Relaxed structures from a DFT study of P on O's site at the I2 stacking fault on (0001) in ZnO (P63mc)

They can include metastable forms and reference structures, such as a clean host or a free molecule. Learned potentials proposed many of the starting structures, and made any amorphous part.

A guest at one site (O119PZn120, charge -1), relaxed in r2SCAN:
240
Lattice="9.7068 -5.6042 0 0 11.2085 0 -1.6178 -0.934 26.0828" pbc="T T T"
Zn 4.853 -2.801 0.002
Zn 0.002 5.603 0.002
Zn 9.705 5.603 0.003
O 4.853 -2.802 1.978
O 8.089 -2.802 1.975
O 0 0 1.98
O 3.236 0.003 1.963
O 6.472 0.003 1.962
O 1.62 2.8 1.963
O 4.854 2.802 1.951
O 8.086 2.8 1.961
O 0 5.604 1.978
O 3.239 5.603 1.962
O 6.468 5.602 1.961
O 1.618 8.406 1.975
Zn 6.472 -3.741 2.588
Zn 1.621 -0.933 2.591
Zn 4.854 -0.93 2.585
Zn 8.086 -0.933 2.59
Zn 0.003 1.87 2.591
Zn 3.239 1.87 2.585
Zn 6.469 1.87 2.584
Zn 1.622 4.669 2.585
Zn 4.854 4.667 2.584
Zn 8.085 4.667 2.584
Zn -0.004 7.475 2.588
Zn 3.235 7.468 2.59
O 6.472 -3.738 4.562
O 1.618 -0.934 4.567
O 4.855 -0.933 4.562
O 8.09 -0.934 4.566
O 0 1.868 4.567
O 3.237 1.869 4.561
O 6.472 1.868 4.561
O 1.62 4.671 4.562
O 4.854 4.67 4.56
O 8.086 4.668 4.561
O -0.001 7.473 4.562
O 3.236 7.473 4.565
Zn 4.856 -2.803 5.189
Zn 8.087 -2.803 5.191
Zn -0.003 -0.002 5.189
Zn 3.237 -0.001 5.187
Zn 6.473 0 5.191
Zn 1.618 2.803 5.187
Zn 4.856 2.803 5.188
Zn 8.09 2.801 5.191
Zn 0.001 5.606 5.189
Zn 3.237 5.605 5.191
Zn 6.471 5.605 5.191
Zn 1.616 8.404 5.191
O 4.858 -2.805 7.16
O 8.084 -2.804 7.162
O -0.005 -0.003 7.161
O 3.236 -0.004 7.159
O 6.476 -0.002 7.163
O 1.615 2.804 7.159
O 4.857 2.805 7.159
O 8.094 2.8 7.162
O 0 5.61 7.16
O 3.236 5.61 7.162
O 6.472 5.609 7.162
O 1.614 8.403 7.162
Zn 6.471 -3.736 7.814
Zn 1.614 -0.937 7.788
Zn 4.857 -0.938 7.789
Zn 8.096 -0.937 7.797
Zn -0.005 1.867 7.788
Zn 3.236 1.868 7.78
Zn 6.476 1.867 7.79
Zn 1.616 4.675 7.789
Zn 4.855 4.675 7.791
Zn 8.082 4.666 7.798
Zn 0 7.472 7.814
Zn 3.236 7.48 7.797
O 3.236 1.869 9.746
O 6.471 -3.736 9.784
O 1.609 -0.937 9.755
O 4.863 -0.937 9.756
O 8.111 -0.946 9.763
O -0.007 1.862 9.755
O 6.479 1.862 9.756
O 1.62 4.68 9.756
O 4.852 4.68 9.757
O 8.068 4.658 9.764
O 0 7.473 9.784
O 3.236 7.497 9.763
Zn 4.855 -2.795 10.429
Zn 8.095 -2.807 10.428
Zn -0.018 -0.01 10.382
Zn 3.236 -0.006 10.372
Zn 6.49 -0.01 10.382
Zn 1.613 2.805 10.372
Zn 4.859 2.805 10.373
Zn 8.084 2.798 10.429
Zn 0.007 5.602 10.429
Zn 3.236 5.626 10.382
Zn 6.465 5.603 10.429
Zn 1.617 8.414 10.428
O -0.037 -0.021 12.344
O 3.236 -0.007 12.337
O 6.508 -0.021 12.345
O 1.612 2.806 12.337
O 4.86 2.806 12.338
O 3.236 5.647 12.345
O 4.854 -2.788 12.4
O 8.101 -2.81 12.399
O 8.078 2.795 12.4
O 0.013 5.598 12.4
O 6.459 5.598 12.4
O 1.617 8.421 12.399
Zn 1.593 0.92 12.929
Zn 4.879 0.919 12.929
Zn 3.236 3.766 12.929
Zn 8.084 -4.68 13.045
Zn 6.483 -1.867 13.045
Zn 8.094 0.924 13.045
Zn 1.624 6.548 13.045
Zn 4.847 6.548 13.045
Zn -0.011 9.342 13.045
Zn 3.236 -1.85 13.054
Zn 0.016 3.727 13.054
Zn 6.456 3.727 13.054
O 1.565 0.904 14.873
O 4.906 0.904 14.873
O 3.235 3.798 14.873
O 8.084 -4.685 15.013
O 6.486 -1.865 15.014
O 3.236 -1.837 15.027
O 8.094 0.92 15.014
O 0.027 3.721 15.027
O 6.444 3.721 15.027
O 1.628 6.55 15.013
O 4.843 6.55 15.014
O -0.015 9.343 15.013
Zn 3.236 1.868 15.413
Zn 6.471 -3.736 15.645
Zn 0 7.473 15.645
Zn 1.604 -0.899 15.665
Zn 4.867 -0.9 15.665
Zn 8.113 -0.948 15.662
Zn 0.023 1.839 15.665
Zn 6.448 1.839 15.665
Zn 1.654 4.665 15.665
Zn 4.817 4.665 15.665
Zn 8.065 4.657 15.662
Zn 3.236 7.5 15.662
O 6.471 -3.736 17.614
O 1.53 -1.027 17.634
O 4.941 -1.026 17.634
O 8.141 -0.965 17.638
O -0.124 1.838 17.634
O 6.595 1.838 17.634
P 3.235 1.867 17.63
O 8.036 4.64 17.638
O 1.582 4.791 17.634
O 4.889 4.792 17.634
O 0 7.472 17.614
O 3.235 7.533 17.638
Zn 3.235 -1.786 18.247
Zn 0.071 3.695 18.247
Zn 6.4 3.695 18.247
Zn 8.014 -4.72 18.278
Zn 6.551 -1.908 18.278
Zn 8.163 0.884 18.278
Zn 1.623 6.626 18.277
Zn 4.847 6.627 18.278
Zn -0.08 9.3 18.278
Zn 1.429 0.825 18.351
Zn 5.042 0.825 18.351
Zn 3.236 3.953 18.351
O 3.236 -1.863 20.245
O 0.005 3.733 20.245
O 6.466 3.733 20.245
O 8.068 -4.68 20.262
O 6.49 -1.882 20.262
O 8.11 0.924 20.262
O 1.616 6.561 20.262
O 4.855 6.561 20.262
O -0.019 9.327 20.262
O 1.546 0.892 20.353
O 4.925 0.892 20.353
O 3.236 3.819 20.352
Zn 3.235 1.867 20.73
Zn 6.471 -3.737 20.896
Zn 1.611 -0.973 20.899
Zn 4.86 -0.973 20.899
Zn 8.099 -0.94 20.875
Zn -0.037 1.881 20.899
Zn 6.508 1.881 20.899
Zn 1.588 4.695 20.899
Zn 4.883 4.695 20.899
Zn 8.08 4.664 20.875
Zn 0 7.472 20.896
Zn 3.236 7.483 20.875
O 3.235 1.867 22.784
O 6.471 -3.737 22.875
O 1.616 -0.953 22.882
O 4.855 -0.953 22.882
O 8.09 -0.935 22.86
O -0.017 1.875 22.882
O 6.488 1.875 22.882
O 1.603 4.68 22.882
O 4.868 4.68 22.882
O 8.088 4.669 22.86
O 0 7.472 22.875
O 3.236 7.473 22.86
Zn 1.632 0.941 23.425
Zn 4.839 0.942 23.424
Zn 3.236 3.72 23.424
Zn 8.085 -4.677 23.488
Zn 3.236 -1.873 23.492
Zn 6.479 -1.868 23.487
Zn 8.093 0.927 23.487
Zn -0.004 3.738 23.492
Zn 6.476 3.738 23.491
Zn 1.622 6.544 23.487
Zn 4.849 6.544 23.487
Zn -0.008 9.34 23.488
O 1.62 0.935 25.425
O 4.85 0.935 25.424
O 3.236 3.732 25.424
O 8.087 -4.674 25.468
O 3.235 -1.869 25.47
O 6.475 -1.869 25.467
O 8.091 0.93 25.467
O -0.001 3.736 25.47
O 6.473 3.737 25.47
O 1.62 6.541 25.467
O 4.852 6.541 25.467
O -0.004 9.34 25.468
Zn 3.236 1.868 26.049
Zn 6.471 -3.736 26.08
Zn 1.617 -0.924 26.063
Zn 4.855 -0.924 26.062
Zn 0.009 1.861 26.063
Zn 6.462 1.861 26.061
Zn 1.628 4.666 26.062
Zn 4.844 4.665 26.061
Zn 0 7.472 26.08

A guest at one site (O119PZn120, charge -1), relaxed in r2SCAN:
240
Lattice="9.7068 -5.6042 0 0 11.2085 0 -1.6178 -0.934 26.0828" pbc="T T T"
Zn 4.872 -2.812 0.003
Zn 8.123 -2.809 0.011
Zn 3.213 -0.025 0.011
Zn 1.585 2.795 0.011
Zn 4.836 2.792 0.003
Zn 8.079 2.836 0.011
Zn 0 5.626 0.003
Zn 6.495 5.579 0.011
Zn 1.628 8.44 0.011
O 4.905 -2.831 1.979
O 8.053 -2.681 1.98
P 0 0 1.974
O 3.359 -0.028 1.98
O 6.472 0 1.96
O 8.003 2.71 1.98
O 4.803 2.773 1.979
O 1.655 2.924 1.98
O 3.236 5.605 1.96
O 6.348 5.576 1.98
O 0 5.664 1.979
O 1.704 8.315 1.98
Zn 6.54 -3.776 2.593
Zn 4.928 -0.983 2.622
Zn 8.095 -0.845 2.622
Zn 3.167 1.829 2.593
Zn 6.392 1.829 2.622
Zn 4.779 4.621 2.622
Zn 1.612 4.76 2.622
Zn 3.315 7.434 2.622
Zn 0 7.552 2.593
Zn 1.806 -1.041 2.696
Zn 0.001 2.086 2.696
Zn 7.901 4.562 2.695
O 6.476 -3.738 4.59
O 4.875 -0.943 4.607
O 8.087 -0.911 4.607
O 3.232 1.866 4.59
O 6.453 1.855 4.607
O 1.62 4.694 4.607
O 4.833 4.661 4.607
O 0 7.478 4.59
O 3.255 7.46 4.607
O 1.69 -0.975 4.698
O 0.001 1.952 4.698
O 8.017 4.629 4.698
Zn 0 0 5.075
Zn 4.863 -2.807 5.22
Zn 8.059 -2.776 5.244
Zn 3.273 0.014 5.244
Zn 6.472 0 5.241
Zn 1.648 2.828 5.244
Zn 4.845 2.798 5.221
Zn 8.082 2.764 5.244
Zn 0 5.615 5.221
Zn 3.236 5.605 5.241
Zn 6.435 5.618 5.244
Zn 1.625 8.368 5.244
O 0 0 7.129
O 4.854 -2.802 7.206
O 8.074 -2.791 7.227
O 3.253 0.008 7.227
O 6.472 0.001 7.22
O 1.633 2.814 7.227
O 4.853 2.802 7.206
O 8.087 2.784 7.227
O 0 5.605 7.206
O 3.236 5.605 7.22
O 6.455 5.612 7.227
O 1.62 8.388 7.227
Zn 6.467 -3.733 7.837
Zn 1.604 -0.926 7.769
Zn 4.858 -0.94 7.833
Zn 8.093 -0.927 7.833
Zn 0 1.853 7.769
Zn 3.24 1.871 7.837
Zn 6.464 1.869 7.833
Zn 1.614 4.677 7.833
Zn 4.85 4.664 7.833
Zn 8.103 4.678 7.77
Zn 0 7.468 7.837
Zn 3.244 7.473 7.833
O 6.471 -3.736 9.815
O 1.616 -0.932 9.769
O 4.857 -0.937 9.812
O 8.092 -0.93 9.812
O 0.001 1.866 9.769
O 3.237 1.869 9.814
O 6.468 1.869 9.813
O 1.616 4.675 9.812
O 4.852 4.667 9.813
O 8.092 4.672 9.769
O 0 7.473 9.815
O 3.24 7.473 9.812
Zn 4.857 -2.803 10.432
Zn 8.1 -2.806 10.409
Zn 0 0 10.394
Zn 3.228 -0.006 10.408
Zn 6.472 0 10.427
Zn 1.608 2.799 10.408
Zn 4.852 2.801 10.433
Zn 8.088 2.814 10.41
Zn 0 5.608 10.432
Zn 3.236 5.605 10.427
Zn 6.48 5.598 10.41
Zn 1.62 8.418 10.409
O 4.856 -2.804 12.413
O 8.094 -2.804 12.396
O 0 0 12.383
O 3.233 -0.002 12.395
O 6.472 0 12.409
O 1.615 2.801 12.395
O 4.852 2.801 12.414
O 8.088 2.807 12.398
O 0 5.608 12.413
O 3.236 5.605 12.409
O 6.475 5.601 12.398
O 1.619 8.411 12.396
Zn 8.092 -4.672 13.019
Zn 3.237 -1.868 13.025
Zn 6.478 -1.87 13.025
Zn 1.616 0.933 13.017
Zn 4.849 0.93 13.025
Zn 8.088 0.941 13.027
Zn 0.001 3.737 13.025
Zn 3.23 3.735 13.025
Zn 6.471 3.736 13.029
Zn 1.619 6.545 13.025
Zn 4.859 6.534 13.027
Zn 0 9.344 13.019
O 8.091 -4.671 15.001
O 3.237 -1.867 15.004
O 6.474 -1.869 15.005
O 1.616 0.933 14.999
O 4.852 0.932 15.005
O 8.089 0.938 15.008
O 0.001 3.737 15.004
O 3.233 3.736 15.005
O 6.472 3.736 15.01
O 1.618 6.541 15.005
O 4.856 6.536 15.008
O 0 9.343 15.001
Zn 6.474 -3.736 15.633
Zn 1.619 -0.934 15.631
Zn 4.856 -0.936 15.632
Zn 8.091 -0.933 15.629
Zn 0.001 1.869 15.631
Zn 3.235 1.868 15.628
Zn 6.468 1.867 15.634
Zn 1.617 4.673 15.632
Zn 4.851 4.668 15.634
Zn 8.09 4.671 15.634
Zn 0.002 7.475 15.633
Zn 3.237 7.473 15.629
O 6.472 -3.733 17.604
O 1.621 -0.935 17.603
O 4.854 -0.934 17.602
O 8.09 -0.936 17.599
O 0.001 1.871 17.603
O 3.238 1.869 17.597
O 6.468 1.866 17.606
O 1.618 4.671 17.602
O 4.85 4.669 17.606
O 8.09 4.671 17.607
O 0.003 7.471 17.604
O 3.234 7.474 17.599
Zn 8.09 -4.666 18.235
Zn 3.24 -1.87 18.24
Zn 6.472 -1.863 18.24
Zn 1.621 0.936 18.229
Zn 4.849 0.932 18.24
Zn 8.09 0.931 18.229
Zn 0 3.741 18.24
Zn 3.231 3.733 18.24
Zn 6.469 3.735 18.234
Zn 1.623 6.537 18.24
Zn 4.851 6.541 18.229
Zn 0.004 9.339 18.235
O 8.09 -4.661 20.204
O 3.246 -1.874 20.206
O 6.473 -1.856 20.206
O 1.625 0.938 20.194
O 4.843 0.929 20.206
O 8.09 0.927 20.194
O 0 3.748 20.206
O 3.226 3.73 20.206
O 6.464 3.732 20.204
O 1.629 6.534 20.206
O 4.848 6.542 20.194
O 0.008 9.337 20.204
Zn 6.46 -3.727 20.829
Zn 1.632 -0.928 20.829
Zn 0.012 1.877 20.829
Zn 6.47 1.854 20.828
Zn 4.841 4.676 20.828
Zn 8.09 4.671 20.817
Zn 0.002 7.458 20.829
Zn 4.854 -0.934 20.864
Zn 8.09 -0.932 20.864
Zn 3.234 1.867 20.865
Zn 1.618 4.671 20.864
Zn 3.238 7.472 20.864
O 6.446 -3.722 22.789
O 1.643 -0.918 22.789
O 4.854 -0.934 22.829
O 8.089 -0.934 22.829
O 6.472 1.839 22.788
O 0.026 1.883 22.789
O 3.236 1.868 22.83
O 1.618 4.671 22.829
O 4.828 4.686 22.788
O 8.089 4.671 22.783
O 0 7.443 22.789
O 3.236 7.473 22.829
Zn 8.089 -4.642 23.368
Zn 6.447 3.722 23.367
Zn 0.025 9.327 23.368
Zn 3.235 -1.867 23.477
Zn 6.472 -1.869 23.477
Zn 1.615 0.932 23.482
Zn 4.855 0.935 23.477
Zn 8.089 0.939 23.482
Zn 0 3.735 23.477
Zn 3.237 3.737 23.477
Zn 1.617 6.54 23.477
Zn 4.857 6.536 23.482
O 8.09 -4.607 25.308
O 6.417 3.705 25.307
O 0.055 9.309 25.308
O 3.24 -1.877 25.441
O 6.478 -1.86 25.441
O 4.843 0.936 25.441
O -0.006 3.745 25.441
O 3.232 3.727 25.441
O 1.629 6.54 25.441
O 1.596 0.922 25.451
O 8.089 0.96 25.45
O 4.876 6.526 25.45
Zn 8.089 4.671 25.839
Zn 4.854 -0.934 26.073
Zn 1.618 4.671 26.073

A guest at one site (O119PZn120, charge -1), relaxed in r2SCAN:
240
Lattice="9.7068 -5.6042 0 0 11.2085 0 -1.6178 -0.934 26.0828" pbc="T T T"
Zn 8.015 -2.753 0.016
Zn 9.627 0.039 0.016
Zn 8.163 2.852 0.016
Zn 6.55 5.644 0.016
Zn 1.623 8.318 0.016
Zn 4.847 8.319 0.015
Zn 3.234 -0.216 0.089
Zn 1.429 2.91 0.089
Zn 5.041 2.911 0.089
O 4.855 -2.824 2
O 8.068 -2.792 2.001
O 0.004 0.002 1.983
O 6.467 0.002 1.983
O 8.109 2.812 2.001
O -0.019 5.617 2
O 3.235 5.6 1.983
O 6.489 5.618 2.001
O 1.616 8.384 2.001
O 3.235 -0.082 2.091
O 1.546 2.844 2.091
O 4.925 2.844 2.091
Zn 3.235 1.869 2.47
Zn 6.471 -3.736 2.634
Zn 1.588 -0.959 2.637
Zn 4.883 -0.959 2.637
Zn 8.08 -0.929 2.614
Zn -0.037 1.855 2.637
Zn 6.508 1.855 2.637
Zn 1.611 4.709 2.637
Zn 4.86 4.709 2.637
Zn 8.097 4.675 2.614
Zn 0 7.472 2.634
Zn 3.235 7.462 2.614
O 3.235 1.868 4.523
O 6.471 -3.736 4.613
O 1.603 -0.944 4.62
O 4.868 -0.944 4.62
O 8.088 -0.934 4.599
O -0.017 1.86 4.62
O 6.488 1.861 4.621
O 1.616 4.689 4.62
O 4.855 4.689 4.62
O 8.089 4.671 4.599
O 0 7.473 4.613
O 3.235 7.472 4.599
Zn 4.849 -2.808 5.226
Zn 8.085 -2.796 5.226
Zn -0.004 -0.002 5.231
Zn 3.235 0.016 5.163
Zn 6.475 -0.002 5.23
Zn 1.631 2.794 5.163
Zn 4.84 2.794 5.163
Zn 8.093 2.809 5.226
Zn -0.008 5.604 5.226
Zn 3.235 5.609 5.23
Zn 6.479 5.604 5.226
Zn 1.621 8.4 5.226
O 4.852 -2.805 7.206
O 8.087 -2.799 7.206
O -0.001 -0.001 7.209
O 3.235 0.003 7.163
O 6.472 -0.001 7.209
O 1.62 2.8 7.163
O 4.85 2.8 7.163
O 8.091 2.806 7.206
O -0.004 5.605 7.206
O 3.235 5.606 7.209
O 6.475 5.605 7.206
O 1.619 8.403 7.206
Zn 6.471 -3.736 7.819
Zn 1.628 -0.929 7.802
Zn 4.843 -0.93 7.801
Zn 8.087 -0.933 7.823
Zn 0.009 1.874 7.802
Zn 3.235 1.868 7.788
Zn 6.463 1.875 7.8
Zn 1.616 4.659 7.801
Zn 4.855 4.66 7.8
Zn 8.091 4.671 7.824
Zn 0 7.472 7.819
Zn 3.235 7.471 7.823
O 6.471 -3.736 9.796
O 1.621 -0.932 9.784
O 4.85 -0.932 9.783
O 8.089 -0.934 9.799
O 0.004 1.869 9.784
O 3.235 1.868 9.771
O 6.469 1.87 9.782
O 1.618 4.666 9.783
O 4.854 4.667 9.782
O 8.09 4.67 9.8
O 0 7.472 9.796
O 3.235 7.473 9.799
Zn 4.854 -2.798 10.412
Zn 8.093 -2.805 10.412
Zn 0.004 0.002 10.41
Zn 3.236 0.004 10.409
Zn 6.468 0.002 10.406
Zn 1.621 2.8 10.409
Zn 4.85 2.8 10.405
Zn 8.086 2.799 10.412
Zn 0.004 5.602 10.412
Zn 3.236 5.6 10.406
Zn 6.467 5.603 10.412
Zn 1.617 8.411 10.412
O 4.854 -2.8 12.392
O 8.092 -2.804 12.391
O 0.001 0 12.392
O 3.235 0.002 12.39
O 6.471 0 12.387
O 1.619 2.801 12.39
O 4.851 2.8 12.385
O 8.087 2.8 12.392
O 0.002 5.603 12.392
O 3.236 5.604 12.387
O 6.469 5.604 12.392
O 1.617 8.41 12.391
Zn 8.087 -4.672 13.02
Zn 3.236 -1.867 13.021
Zn 6.474 -1.868 13.016
Zn 1.618 0.934 13.023
Zn 4.855 0.934 13.019
Zn 8.09 0.932 13.019
Zn 0.001 3.736 13.021
Zn 3.237 3.737 13.019
Zn 6.468 3.734 13.016
Zn 1.62 6.541 13.016
Zn 4.852 6.54 13.019
Zn -0.002 9.34 13.02
O 8.085 -4.67 14.997
O 3.236 -1.87 14.997
O 6.474 -1.869 14.99
O 1.618 0.934 15.001
O 4.857 0.935 14.996
O 8.089 0.933 14.994
O -0.002 3.738 14.997
O 3.238 3.738 14.996
O 6.468 3.734 14.99
O 1.618 6.541 14.99
O 4.853 6.539 14.994
O -0.001 9.337 14.997
Zn 6.467 -3.733 15.633
Zn 1.617 -0.938 15.628
Zn 4.858 -0.936 15.622
Zn 8.086 -0.932 15.634
Zn -0.004 1.869 15.628
Zn 3.239 1.87 15.627
Zn 6.476 1.87 15.633
Zn 1.618 4.675 15.622
Zn 4.858 4.673 15.633
Zn 8.084 4.667 15.623
Zn 0 7.467 15.633
Zn 3.235 7.468 15.634
O 6.461 -3.73 17.599
O 1.617 -0.943 17.597
O 4.86 -0.938 17.587
O 8.079 -0.929 17.6
O -0.008 1.872 17.597
O 3.243 1.872 17.597
O 6.481 1.874 17.599
O 1.618 4.678 17.587
O 4.864 4.675 17.599
O 8.082 4.666 17.588
O 0.001 7.46 17.599
O 3.235 7.461 17.6
Zn 8.075 -4.676 18.222
Zn 3.247 -1.876 18.222
Zn 1.618 0.934 18.21
Zn 4.867 0.928 18.222
Zn -0.001 3.75 18.222
Zn 3.237 3.75 18.222
Zn -0.012 9.332 18.222
Zn 6.469 -1.867 18.258
Zn 8.089 0.934 18.258
Zn 6.472 3.737 18.258
Zn 1.618 6.536 18.258
Zn 4.853 6.538 18.258
O 8.064 -4.686 20.182
O 3.261 -1.882 20.182
O 6.471 -1.868 20.223
O 1.618 0.934 20.176
O 4.879 0.919 20.182
O 8.089 0.934 20.222
O 6.471 3.736 20.223
O 0.001 3.766 20.182
O 3.235 3.766 20.182
O 1.618 6.538 20.223
O 4.853 6.538 20.222
O -0.026 9.326 20.182
Zn 1.618 -0.962 20.761
Zn -0.025 1.882 20.761
Zn 3.26 1.882 20.761
Zn 6.473 -3.737 20.871
Zn 4.85 -0.932 20.875
Zn 8.09 -0.935 20.871
Zn 6.47 1.867 20.871
Zn 1.618 4.666 20.876
Zn 4.852 4.669 20.871
Zn 8.092 4.672 20.875
Zn 0 7.474 20.871
Zn 3.235 7.474 20.871
O 1.617 -0.997 22.701
O -0.055 1.899 22.7
O 3.29 1.9 22.701
O 6.467 -3.727 22.835
O 4.831 -0.921 22.844
O 8.078 -0.936 22.835
O 6.475 1.878 22.835
O 1.617 4.644 22.844
O 4.863 4.668 22.835
O 8.111 4.683 22.844
O 0.006 7.464 22.835
O 3.229 7.464 22.835
Zn 1.617 0.934 23.233
Zn 8.112 -4.645 23.487
Zn 3.202 -1.86 23.487
Zn 6.453 -1.858 23.479
Zn 8.089 0.934 23.467
Zn 4.829 0.959 23.487
Zn -0.01 3.703 23.487
Zn 3.245 3.703 23.487
Zn 6.489 3.746 23.479
Zn 1.617 6.517 23.479
Zn 4.853 6.538 23.467
Zn 0.033 9.348 23.487
O 8.089 0.934 25.436
O 4.853 6.539 25.436
O 7.965 -4.641 25.456
O 3.271 -1.988 25.456
O 6.42 -1.838 25.456
P 1.618 0.935 25.45
O 4.977 0.963 25.456
O -0.087 3.828 25.456
O 3.322 3.829 25.456
O 6.522 3.766 25.456
O 1.617 6.48 25.456
O -0.038 9.219 25.456
Zn -1.55 -0.894 26.069
Zn 4.784 -0.894 26.069
Zn 1.617 4.591 26.069
